Trigonal Ti3MoCo2 from first principles

This crystal was derived from Ti3MoAl2 (P-3m1; itself a constructed crystal) by replacing Al by Co.

Structure relaxed by r2SCAN in the program VASP. Also run on that structure: RPA@r2SCAN (VASP). Relaxed separately: PBEsol (VASP) and the machine-learned potential PET-OMat-S.

Computing times, on virtual CPUs of a shared Intel Xeon server
Method | k-points | One run
r2SCAN (VASP) | 10×10×7 | not given
r2SCAN (GPAW) | 10×10×7 | 4.5 min on 6 CPUs
PBEsol (VASP) | 10×10×7 | not given
MS-PBEl (VASP) | 10×10×7 | not given
RPA@r2SCAN (VASP) | n/a | not given
PET-OMat-S | n/a | under 1 s on 1 CPU
One run is the wall time to compute the 6-atom cell from scratch, at fixed geometry with those k-points, plus any analysis of its bands, orbitals and charges, which differs between methods. The RPA's time for a cell covers about twenty starts of its program, on the primitive cell and several k-meshes, which count as one run.

The properties listed below are for a state with no moment on Co. The RPA's numerical error is about 5 meV per atom in a crystal with a clear gap and 15 in one without, or at times three times that, so it doesn't resolve smaller differences. Its formation energies count from magnetic elements whose own energies can be 0.1 to 0.2 eV per atom off. The density of states is a broadened average over interpolated bands, and can be 20% or more from the value at the Fermi level itself.

Property | r2SCAN | PBEsol | RPA@r2SCAN | PET-OMat-S
Formation energy (eV/atom) | −0.278 | −0.348 | −0.290 | −0.327
Volume per atom (Å³) | 13.77 | 13.41 | n/a | 13.93
Bulk modulus (GPa) | n/a | n/a | n/a | 170
Density of states at E_F (states/eV per atom) | 0.48 | 0.56 | n/a | n/a

It has no band gap in r2SCAN, and the states at the Fermi level are mainly Co d and Ti d.

At 0 K, PET-OMat-S finds no imaginary vibration in a supercell of 48 atoms.

The crystal is trigonal (P-3m1). Its primitive cell in JSON:
{"lattice_angstrom": [[0.0, 2.1339, -3.6959], [0.0, 2.1339, 3.6959], [5.2374, 0.0, 0.0]], "species": ["Co", "Co", "Ti", "Ti", "Ti", "Mo"], "fractional": [[0.3333, 0.6667, 0.8416], [0.6667, 0.3333, 0.1584], [0.0, 0.0, 0.0], [0.3333, 0.6667, 0.329], [0.6667, 0.3333, 0.671], [0.0, 0.0, 0.5]]}